Computed properties of Y2Cu2Se (P-6m2)

This crystal was built from Y2Cu2Te (P-6m2; itself a constructed crystal) by replacing Te by Se.

VASP relaxed the cell in r2SCAN, with PBE PAW potentials (Cu, Se, Y_sv), a 500 eV cutoff, Gaussian smearing of 0.1 eV. A copy was also relaxed with the hybrid HSE06 (VASP), PBEsol (GPAW) and the machine-learned potential PET-OMat-S.

Computing times, on virtual CPUs of a shared Intel Xeon server
Method | k-points | One run
r2SCAN (VASP) | 11×11×5 | not given
r2SCAN (GPAW) | 11×11×5 | 1.7 min on 4 CPUs
PBEsol (GPAW) | 11×11×5 | 78 s on 2 CPUs
MS2 (VASP) | 11×11×5 | not given
OFR2 (VASP) | 11×11×5 | not given
HSEsol (VASP) | 10×10×4 | not given
HSE06 (VASP) | 10×10×4 | not given
PET-OMat-S | n/a | under 1 s on 1 CPU
One run is the wall time to compute the 5-atom cell from scratch, at fixed geometry with those k-points, plus any analysis of its bands, orbitals and charges, which differs between methods. HSEsol (VASP) takes its exact exchange from every second k-point along each axis. HSE06 (VASP) takes its exact exchange from every second k-point along each axis.

HSE06 tends to make a metal's bands too wide and its moments too large, so a GGA is often nearer to measurement. The density of states is a broadened average over interpolated bands, and can be 20% or more from the value at the Fermi level itself.

The crystal is hexagonal (P-6m2). Its primitive cell in fractional coordinates:
a, b, c = 4.031, 4.031, 7.613 Å; α, β, γ = 90°, 90°, 120°
Cu 0.6667 0.3333 0
Cu 0.3333 0.6667 0
Y 0 0 0.247
Y 0 0 0.753
Se 0.6667 0.3333 0.5

Formation energy (eV/atom): r2SCAN gives −0.948, HSE06 gives −0.905, PBEsol gives −0.849, PET-OMat-S gives −0.839
Volume per atom (Å³): r2SCAN gives 21.43, HSE06 gives 21.62, PBEsol gives 20.77, PET-OMat-S gives 21.64
Bulk modulus (GPa): PET-OMat-S gives 73
Density of states at E_F (states/eV per atom): r2SCAN gives 0.55, HSE06 gives 0.41, PBEsol gives 0.59

It has no band gap in r2SCAN, and the states at the Fermi level are mainly Y d and Cu p. It has none in HSEsol or HSE06 either.

At 0 K, PET-OMat-S finds no imaginary vibration in a supercell of 20 atoms.